Relaxed structures: Si0.1875Ge0.6875Sn0.125/Si on Si0.78125Ge0.21875(001)

Each layer is strained to the substrate's lattice, and an alloy is one quasirandom cell.

Bulk Si0.1875Ge0.6875Sn0.125, strained in its (001) plane (22 Ge, 6 Si and 4 Sn atoms), relaxed in r2SCAN+rVV10:
32
Lattice="7.7499 0 0 0 7.7499 0 0 0 11.7982" pbc="T T T"
Sn 7.737 3.899 0.735
Ge 7.74 7.702 0.726
Ge 3.879 7.638 0.835
Ge 3.884 4.003 0.861
Ge 1.928 7.72 2.22
Ge 5.817 7.707 2.232
Ge 1.986 3.895 2.337
Ge 5.761 3.909 2.352
Ge 1.936 1.894 3.717
Ge 5.814 1.899 3.717
Ge 5.775 5.846 3.747
Ge 1.97 5.846 3.75
Si 0.002 1.825 5.123
Ge 7.734 5.921 5.101
Ge 3.874 1.93 5.2
Si 3.889 5.828 5.17
Sn 0.013 3.882 6.61
Ge 3.883 3.931 6.628
Ge 3.894 7.705 6.596
Si 7.732 7.738 6.577
Ge 1.914 7.626 7.961
Si 2.03 4.026 8.095
Ge 5.834 7.699 8.052
Ge 5.749 3.913 8.19
Sn 1.894 1.935 9.46
Ge 5.833 1.89 9.503
Si 1.972 5.842 9.539
Si 5.79 5.846 9.576
Ge 0.013 5.884 10.906
Ge 7.663 1.841 11.038
Ge 3.873 5.838 11.034
Sn 3.935 1.941 11.184

A superlattice of the two layers (35 Ge, 56 Si and 5 Sn atoms), relaxed in r2SCAN:
96
Lattice="7.7499 0 0 0 7.7499 0 0 0 33.8812" pbc="T T T"
Ge 3.873 0.016 0.727
Ge 0.003 -0.001 0.773
Sn 0.006 3.872 0.779
Ge 3.87 3.855 0.798
Ge 1.969 0.004 2.215
Ge 5.783 0.019 2.205
Ge 5.734 3.85 2.329
Ge 2.016 3.862 2.35
Ge 5.742 5.846 3.669
Ge 2.004 5.85 3.718
Ge 1.941 1.89 3.753
Ge 5.81 1.897 3.757
Ge 7.723 5.92 5.033
Si 0.004 1.823 5.145
Ge 3.873 1.929 5.233
Si 3.9 5.828 5.163
Sn 0.01 3.902 6.601
Ge 3.887 3.939 6.639
Ge 3.898 7.695 6.607
Si 7.73 7.715 6.563
Ge 1.908 7.616 7.961
Si 2.028 4.034 8.101
Ge 5.841 7.691 8.055
Ge 5.752 3.917 8.202
Sn 1.893 1.933 9.464
Ge 5.828 1.883 9.512
Si 1.972 5.845 9.552
Si 5.791 5.85 9.589
Ge 0.014 5.882 10.915
Ge 7.66 1.843 11.049
Ge 3.874 5.857 11.049
Sn 3.932 1.925 11.211
Sn 7.732 3.904 12.547
Ge 7.739 7.698 12.533
Ge 3.89 4.016 12.657
Ge 3.881 7.631 12.696
Ge 1.995 3.908 14.13
Ge 1.898 7.716 14.06
Ge 5.848 7.693 14.08
Ge 5.754 3.936 14.166
Ge 1.924 1.921 15.515
Ge 5.826 1.92 15.511
Ge 1.945 5.829 15.584
Ge 5.8 5.838 15.626
Si 7.749 1.94 16.94
Ge 3.876 1.911 16.967
Ge 0.008 5.812 17.032
Si 3.863 5.836 17.003
Si 3.871 3.89 18.333
Si 0.003 0.046 18.355
Si 0.001 3.83 18.355
Si 3.87 7.733 18.378
Si 1.932 0.012 19.715
Si 5.815 0.008 19.707
Si 1.941 3.863 19.699
Si 5.806 3.866 19.694
Si 1.929 5.809 21.046
Si 5.819 5.809 21.044
Si 1.945 1.941 21.068
Si 5.803 1.94 21.061
Si 3.875 1.938 22.42
Si 7.748 1.94 22.403
Si 3.875 5.811 22.393
Si 7.749 5.809 22.404
Si 7.749 0 23.753
Si 3.875 3.88 23.759
Si 7.749 3.874 23.753
Si 3.875 7.744 23.757
Si 1.933 3.876 25.104
Si 5.816 3.876 25.105
Si 1.936 7.748 25.107
Si 5.813 7.747 25.108
Si 1.934 1.939 26.456
Si 5.815 1.94 26.456
Si 1.932 5.809 26.458
Si 5.817 5.809 26.458
Si 0 1.936 27.816
Si 3.875 1.946 27.799
Si -0.001 5.813 27.816
Si 3.875 5.802 27.798
Si 3.876 7.748 29.123
Si 0 3.876 29.167
Si 3.875 3.874 29.168
Si -0.001 7.747 29.172
Si 1.935 3.877 30.521
Si 5.815 3.876 30.523
Si 1.965 7.745 30.492
Si 5.785 7.746 30.495
Si 1.951 1.922 31.85
Si 5.799 1.923 31.858
Si 1.958 5.825 31.866
Si 5.793 5.824 31.867
Si 0.004 1.846 33.162
Si 3.871 1.95 33.225
Si 0.001 5.9 33.165
Si 3.875 5.798 33.256
